Relaxed structures: BaPtGaSnGe

In BaPtGaSnGe, a fraction x of the Sn atoms was replaced by Pb. Every composition used one cell of 10 atoms with 2 of these sites, and the atoms and the lattice relaxed.

BaPtGaSnGe (Aem2), relaxed in r2SCAN (our DFT code):
{"group": "Aem2", "cell": {"a": 6.665, "b": 6.634, "c": 10.629}, "sites": [["Ba", "4c", 0.2585, 0.25, 0.75], ["Ga", "4c", 0.2579, 0.25, 0.3423], ["Ge", "4b", 0.5, 0, 0.4957], ["Pt", "4c", 0.2725, 0.25, 0.1054], ["Sn", "4a", 0, 0, 0.498]]}

BaPtGaSnGe (Aem2), relaxed in PBEsol (our DFT code):
{"group": "Aem2", "cell": {"a": 6.601, "b": 6.573, "c": 10.544}, "sites": [["Ba", "4c", 0.2581, 0.25, 0.7502], ["Ga", "4c", 0.2588, 0.25, 0.3423], ["Ge", "4b", 0.5, 0, 0.4951], ["Pt", "4c", 0.2726, 0.25, 0.106], ["Sn", "4a", 0, 0, 0.4978]]}

BaPtGaSnGe (Aem2), relaxed in HSE06 (our DFT code):
{"group": "Aem2", "cell": {"a": 6.645, "b": 6.618, "c": 10.659}, "sites": [["Ba", "4c", 0.2583, 0.25, 0.7509], ["Ga", "4c", 0.257, 0.25, 0.3405], ["Ge", "4b", 0.5, 0, 0.4965], ["Pt", "4c", 0.2722, 0.25, 0.1045], ["Sn", "4a", 0, 0, 0.4989]]}

BaPtGaSnGe (Aem2), relaxed in HSE12s (our DFT code):
{"group": "Aem2", "cell": {"a": 6.64, "b": 6.615, "c": 10.655}, "sites": [["Ba", "4c", 0.2582, 0.25, 0.751], ["Ga", "4c", 0.257, 0.25, 0.3405], ["Ge", "4b", 0.5, 0, 0.4965], ["Pt", "4c", 0.2724, 0.25, 0.1042], ["Sn", "4a", 0, 0, 0.4991]]}

BaPtGaSnGe (Aem2), relaxed in optB88-vdW (SIESTA):
{"group": "Aem2", "cell": {"a": 6.779, "b": 6.737, "c": 10.74}, "sites": [["Ba", "4c", 0.2396, 0.25, 0.7487], ["Ga", "4c", 0.2432, 0.25, 0.3424], ["Ge", "4a", 0, 0, 0.495], ["Pt", "4c", 0.2271, 0.25, 0.107], ["Sn", "4b", 0.5, 0, 0.4982]]}

Ba2Pt2Ga2SnPbGe2 (C2), relaxed in PBEsol (our DFT code):
{"group": "C2", "cell": {"a": 6.623, "b": 10.557, "c": 6.665, "beta": 90.59}, "sites": [["Ba", "4c", 0.2487, 0.2497, 0.2419], ["Ga", "4c", 0.2442, 0.842, 0.2351], ["Ge", "2a", 0, 0.4963, 0], ["Ge", "2a", 0, 0.9944, 0], ["Pb", "2b", 0, 0.4958, 0.5], ["Pt", "4c", 0.2445, 0.107, 0.779], ["Sn", "2b", 0, 0.9986, 0.5]]}

Ba2Pt2Ga2SnPbGe2 (C2), relaxed in HSE06 (our DFT code):
{"group": "C2", "cell": {"a": 6.672, "b": 10.667, "c": 6.711, "beta": 90.58}, "sites": [["Ba", "4c", 0.2487, 0.7504, 0.742], ["Ga", "4c", 0.2441, 0.3402, 0.7367], ["Ge", "2b", 0, 0.4958, 0.5], ["Ge", "2b", 0, 0.9979, 0.5], ["Pb", "2a", 0, 0.9966, 0], ["Pt", "4c", 0.2446, 0.6056, 0.2787], ["Sn", "2a", 0, 0.4997, 0]]}

Ba2Pt2Ga2SnPbGe2 (C2), relaxed in HSE12s (our DFT code):
{"group": "C2", "cell": {"a": 6.67, "b": 10.662, "c": 6.706, "beta": 90.57}, "sites": [["Ba", "4c", 0.2487, 0.7505, 0.742], ["Ga", "4c", 0.2443, 0.3402, 0.7369], ["Ge", "2b", 0, 0.4957, 0.5], ["Ge", "2b", 0, 0.9979, 0.5], ["Pb", "2a", 0, 0.9971, 0], ["Pt", "4c", 0.2445, 0.6052, 0.2789], ["Sn", "2a", 0, 0.4998, 0]]}

Ba2Pt2Ga2SnPbGe2 (C2), relaxed in optB88-vdW (SIESTA):
{"group": "C2", "cell": {"a": 6.784, "b": 10.756, "c": 6.846, "beta": 90.7}, "sites": [["Ba", "4c", 0.248, 0.2483, 0.2396], ["Ga", "4c", 0.2437, 0.8421, 0.2366], ["Ge", "2a", 0, 0.4963, 0], ["Ge", "2a", 0, 0.9937, 0], ["Pb", "2b", 0, 0.4968, 0.5], ["Pt", "4c", 0.2432, 0.108, 0.7806], ["Sn", "2b", 0, 0.999, 0.5]]}

BaPtGaPbGe (Aem2), relaxed in PBEsol (our DFT code):
{"group": "Aem2", "cell": {"a": 6.739, "b": 6.659, "c": 10.575}, "sites": [["Ba", "4c", 0.2585, 0.25, 0.7491], ["Ga", "4c", 0.2716, 0.25, 0.3419], ["Ge", "4b", 0.5, 0, 0.4954], ["Pb", "4a", 0, 0, 0.4967], ["Pt", "4c", 0.2862, 0.25, 0.1081]]}

BaPtGaPbGe (Aem2), relaxed in HSE06 (our DFT code):
{"group": "Aem2", "cell": {"a": 6.787, "b": 6.711, "c": 10.681}, "sites": [["Ba", "4c", 0.258, 0.25, 0.7498], ["Ga", "4c", 0.2703, 0.25, 0.3402], ["Ge", "4b", 0.5, 0, 0.497], ["Pb", "4a", 0, 0, 0.4975], ["Pt", "4c", 0.2859, 0.25, 0.1068]]}

BaPtGaPbGe (Aem2), relaxed in HSE12s (our DFT code):
{"group": "Aem2", "cell": {"a": 6.782, "b": 6.71, "c": 10.675}, "sites": [["Ba", "4c", 0.242, 0.25, 0.75], ["Ga", "4c", 0.23, 0.25, 0.3402], ["Ge", "4a", 0, 0, 0.4969], ["Pb", "4b", 0.5, 0, 0.4979], ["Pt", "4c", 0.2137, 0.25, 0.1063]]}

BaPtGaPbGe (Aem2), relaxed in optB88-vdW (SIESTA):
{"group": "Aem2", "cell": {"a": 6.935, "b": 6.818, "c": 10.767}, "sites": [["Ba", "4c", 0.2384, 0.25, 0.7479], ["Ga", "4c", 0.231, 0.25, 0.3418], ["Ge", "4a", 0, 0, 0.4948], ["Pb", "4b", 0.5, 0, 0.4979], ["Pt", "4c", 0.2104, 0.25, 0.109]]}
